Relaxed crystal structures

Ni2V4O9 (P1), relaxed in r2SCAN+U:
{"group": "P1", "cell": {"a": 4.98, "b": 4.998, "c": 13.797, "alpha": 89.73, "beta": 89.43, "gamma": 60.17}, "sites": [["Ni", "1a", 0, 0, 0], ["Ni", "1a", 0.0116, 0.9773, 0.2945], ["Ni", "1a", 0.3315, 0.3318, 0.9635], ["Ni", "1a", 0.6776, 0.644, 0.3311], ["V", "1a", 0.0148, 0.9762, 0.8004], ["V", "1a", 0.0304, 0.9681, 0.4942], ["V", "1a", 0.3406, 0.3129, 0.1657], ["V", "1a", 0.3431, 0.3233, 0.4588], ["V", "1a", 0.3613, 0.3068, 0.6638], ["V", "1a", 0.6717, 0.6607, 0.1288], ["V", "1a", 0.6817, 0.6642, 0.8356], ["V", "1a", 0.6939, 0.6431, 0.6307], ["O", "1a", 0.0061, 0.6325, 0.069], ["O", "1a", 0.0068, 0.3418, 0.2254], ["O", "1a", 0.0384, 0.6455, 0.3981], ["O", "1a", 0.0563, 0.309, 0.5645], ["O", "1a", 0.3232, 0.9909, 0.4026], ["O", "1a", 0.3235, 0.6872, 0.8924], ["O", "1a", 0.3516, 0.0081, 0.0692], ["O", "1a", 0.3602, 0.6149, 0.563], ["O", "1a", 0.3871, 0.9455, 0.7302], ["O", "1a", 0.3895, 0.6315, 0.2264], ["O", "1a", 0.6232, 0.3427, 0.0682], ["O", "1a", 0.6615, 0.9658, 0.2254], ["O", "1a", 0.6622, 0.0061, 0.5628], ["O", "1a", 0.6884, 0.3419, 0.7317], ["O", "1a", 0.6945, 0.9709, 0.8961], ["O", "1a", 0.7085, 0.2754, 0.401], ["O", "1a", 0.9958, 0.3007, 0.8933], ["O", "1a", 0.9973, 0.6441, 0.7314]]}
